Relaxed point defects in BaNb2P2O11 (R-3m)

Each is one defect in a periodic cell, named by the atoms that it adds and removes. Nearby atoms may have rearranged, and its site needn't be the most stable one. Unless it was free, the lattice is the bulk crystal's, which may come from another functional.

One Nb vacancy (Ba4Nb7O44P8, net moment 5 μB), relaxed in r2SCAN:
63
Lattice="10.5918 0 0 -15.8877 9.1727 0 5.2959 -3.0576 9.6984" pbc="T T T"
Ba 0 0 0.005
O 0 3.416 0.341
O -12.929 7.465 0.341
O -8.254 7.465 0.341
O -5.296 3.058 0.445
P 0 3.243 1.88
P -13.079 7.551 1.88
P -8.105 7.551 1.88
O 0 1.727 1.97
P -5.296 3.058 1.957
O -14.392 8.309 1.97
O -6.792 8.309 1.97
O 5.296 1.604 2.484
O -6.555 3.784 2.484
O -4.037 3.784 2.484
O -1.26 3.871 2.461
O 1.26 3.871 2.461
O -8.018 6.146 2.461
O -2.574 6.146 2.461
O -11.905 8.329 2.461
O -9.278 8.329 2.461
Nb 5.296 0.041 3.832
Nb -7.909 4.566 3.832
Nb -2.683 4.566 3.832
O 3.903 0.739 4.83
O 6.689 0.739 4.83
O -2.591 3.011 4.83
O 2.591 3.011 4.83
O -6.608 5.423 4.83
O -3.984 5.423 4.83
O 5.296 -1.517 4.899
O -9.258 5.345 4.899
O -1.334 5.345 4.899
O 10.592 -1.342 5.045
O -1.162 0.671 5.045
O 1.162 0.671 5.045
Nb -2.497 1.442 5.939
Nb 2.497 1.442 5.939
Nb -5.296 6.289 5.939
Nb -10.592 6.115 5.95
O 3.913 -2.259 7.272
O 6.679 -2.259 7.272
O 9.191 -2.264 7.312
O 11.993 -2.264 7.312
O 2.662 -0.081 7.312
O 7.93 -0.081 7.312
O -4.018 2.32 7.261
O -1.261 2.345 7.312
O 1.261 2.345 7.312
O 4.018 2.32 7.261
O -5.296 4.533 7.261
O 0 4.519 7.272
P -5.296 3.058 7.716
P 2.67 -1.542 7.827
P 7.921 -1.542 7.827
P 0 3.084 7.827
O 2.679 -1.547 9.334
O 7.913 -1.547 9.334
O -5.296 3.058 9.266
O 0 3.094 9.334
Ba 10.592 -2.959 9.696
Ba -2.562 1.479 9.696
Ba 2.562 1.479 9.696
